Crystal record: MgSn2Br6 (P-31m)

The formula and the starting structure were drawn at random, so another structure may well be more stable.

Method
The geometry is from PBEsol (GPAW, 550 eV cutoff) under symmetry constraints. Values from the machine-learned potential MACE-MPA-0 follow a separate relaxation.

Computing times, on virtual CPUs of a shared server
Method | k-points | One run
PBEsol (GPAW) | 4×4×4 | 3.7 min on 2 CPUs
MACE-MPA-0 | n/a | under 1 s on 1 CPU
One run is the wall time to compute the 9-atom cell from scratch, at fixed geometry with those k-points, plus any analysis of its bands, orbitals and charges, which differs between methods.

The formation energy's elemental references include the Br2 molecule. In PBEsol, the conduction edge lies off the points of symmetry and was only roughly located, which at times puts the electron mass 10% or more off.

Structure
The crystal is trigonal (P-31m). Its primitive cell in extended XYZ format, in Å:
9
Lattice="7.1106 0 0 -3.5553 6.158 0 0 0 6.2928" pbc="T T T"
Mg 0 0 0
Br -1.138 1.97 1.444
Br -2.418 4.188 4.848
Br 2.418 4.188 1.444
Br 4.836 0 4.848
Br 1.138 1.97 4.848
Br 2.275 0 1.444
Sn 3.555 2.053 3.146
Sn 0 4.105 3.146

Mg has 6 Br at 2.69 Å; Sn has 6 Br at 2.96 Å.

Properties
Property | Method and value
Band gap (eV) | PBEsol gives 1.56
Formation energy (eV/atom) | PBEsol gives −1.095, MACE-MPA-0 gives −1.114
Volume per atom (Å³) | PBEsol gives 30.62, MACE-MPA-0 gives 32.88
Bulk modulus (GPa) | PBEsol gives 33, MACE-MPA-0 gives 28
Harmonic-mean electron mass (m_e) | PBEsol gives 0.333
Harmonic-mean hole mass (m_e) | PBEsol gives 0.50
Shear modulus (GPa) | PBEsol gives 11, MACE-MPA-0 gives 8
Debye temperature from elasticity (K) | PBEsol gives 167, MACE-MPA-0 gives 148
Highest TO phonon at Γ (cm⁻¹) | PBEsol gives 203, MACE-MPA-0 gives 157

In PBEsol the gap is indirect; the valence edge is mainly Br p and Sn s.

Stability
At 0 K, PBEsol finds no imaginary vibration at the zone centre.